Relaxed structures: Fm-3m Cs2PtCl6(111) on Fm-3m Cs2SnCl6(111)

1 cell of Cs2PtCl6(111) on 1 of Cs2SnCl6(111), with [01-1] along [10-1]; the film is strained by +1.3% and +1.3% in the plane and −0.5% along its normal. The learned potential PET-MAD placed the film on the substrate, for up to three pairs of terminations. DFT then relaxed up to 6 Å on each side of the interface, with the rest of the substrate held and the rest of the film rigid, and the same atoms of each slab alone.

The interface (48 Cl, 16 Cs, 4 Pt and 4 Sn atoms), relaxed in r2SCAN+rVV10:
72
Lattice="7.2744 0 0 -3.6372 6.2998 0 0 0 57.6" pbc="T T F"
Cl 1.733 1.007 6.738
Cl 5.534 1.004 6.741
Cs -0.001 4.2 6.724
Cl 3.634 4.295 6.736
Sn 7.271 0.001 8.138
Cl -0.002 1.998 9.571
Cl -1.909 5.303 9.57
Cl 1.906 5.302 9.571
Cs 3.64 2.105 9.671
Cs 0 0 12.642
Cl 3.637 0.098 12.712
Cl 1.904 3.101 12.712
Cl 5.371 3.101 12.712
Sn 3.637 2.1 14.127
Cl 1.904 1.099 15.543
Cl 5.371 1.099 15.543
Cl 3.637 4.102 15.543
Cs 0 4.2 15.612
Cs 3.637 2.1 18.582
Cl 0 2.198 18.651
Cl -1.734 5.201 18.651
Cl 1.734 5.201 18.651
Sn 0 4.2 20.067
Cl -1.734 3.199 21.482
Cl 1.734 3.199 21.482
Cl 0 6.202 21.482
Cs 0 0 21.552
Cs 0.001 4.195 24.533
Cl 1.732 0.997 24.617
Cl 5.538 0.996 24.619
Cl 3.636 4.293 24.617
Sn 3.636 6.295 26.029
Cl -1.905 5.294 27.449
Cl 1.903 5.293 27.45
Cl -0.002 1.996 27.451
Cs 3.636 2.094 27.527
Cs 3.634 6.289 30.486
Cl 3.632 0.182 30.582
Cl 1.979 3.045 30.582
Cl 5.285 3.045 30.584
Pt 3.631 2.091 31.931
Cl 1.972 1.133 33.277
Cl 5.287 1.133 33.279
Cl 3.629 4.004 33.279
Cs -0.008 4.191 33.364
Cs 3.627 2.087 36.301
Cl -0.008 2.272 36.405
Cl -1.672 5.145 36.405
Cl 1.647 5.144 36.404
Pt -0.011 4.187 37.749
Cl -1.666 3.229 39.098
Cl 1.645 3.227 39.094
Cl -0.013 6.103 39.094
Cs 3.626 6.286 39.199
Cs -0.01 4.187 42.132
Cl 1.647 0.945 42.235
Cl 5.602 0.945 42.236
Cl 3.629 4.372 42.236
Pt 3.626 6.287 43.58
Cl -0.013 1.903 44.925
Cl -1.992 5.327 44.925
Cl 1.971 5.329 44.929
Cs 3.626 2.086 45.03
Cs 3.626 6.292 47.968
Cl 3.625 0.179 48.099
Cl 1.973 3.046 48.095
Cl 5.281 3.043 48.093
Pt 3.627 2.091 49.453
Cl 1.968 1.135 50.798
Cl 5.281 1.128 50.797
Cl 3.629 4.008 50.795
Cs -0.005 4.192 50.828

The strained slab of Fm-3m Cs2PtCl6(111) alone (24 Cl, 8 Cs and 4 Pt atoms), relaxed in r2SCAN+rVV10:
36
Lattice="7.2744 0 0 -3.6372 6.2998 0 0 0 33.6" pbc="T T F"
Cl 3.623 0.183 6.678
Cl 1.968 3.052 6.68
Cl 5.279 3.051 6.681
Cs 3.626 6.293 6.667
Pt 3.623 2.094 8.019
Cl 1.969 1.138 9.376
Cl 5.278 1.138 9.375
Cl 3.624 4.004 9.378
Cs -0.014 4.191 9.485
Cs 3.623 2.084 12.429
Cl -0.012 2.269 12.533
Cl -1.676 5.142 12.533
Cl 1.643 5.141 12.532
Pt -0.015 4.184 13.877
Cl -1.669 3.226 15.226
Cl 1.642 3.224 15.222
Cl -0.016 6.1 15.222
Cs 3.622 6.283 15.327
Cs -0.014 4.184 18.26
Cl 1.643 0.942 18.363
Cl 5.599 0.942 18.364
Cl 3.625 4.369 18.363
Pt 3.622 6.284 19.708
Cl -0.016 1.9 21.053
Cl -1.996 5.324 21.052
Cl 1.968 5.326 21.056
Cs 3.622 2.083 21.158
Cs 3.623 6.289 24.096
Cl 3.621 0.176 24.227
Cl 1.969 3.042 24.223
Cl 5.278 3.04 24.221
Pt 3.623 2.088 25.581
Cl 1.964 1.132 26.925
Cl 5.278 1.125 26.925
Cl 3.625 4.005 26.923
Cs -0.009 4.189 26.956
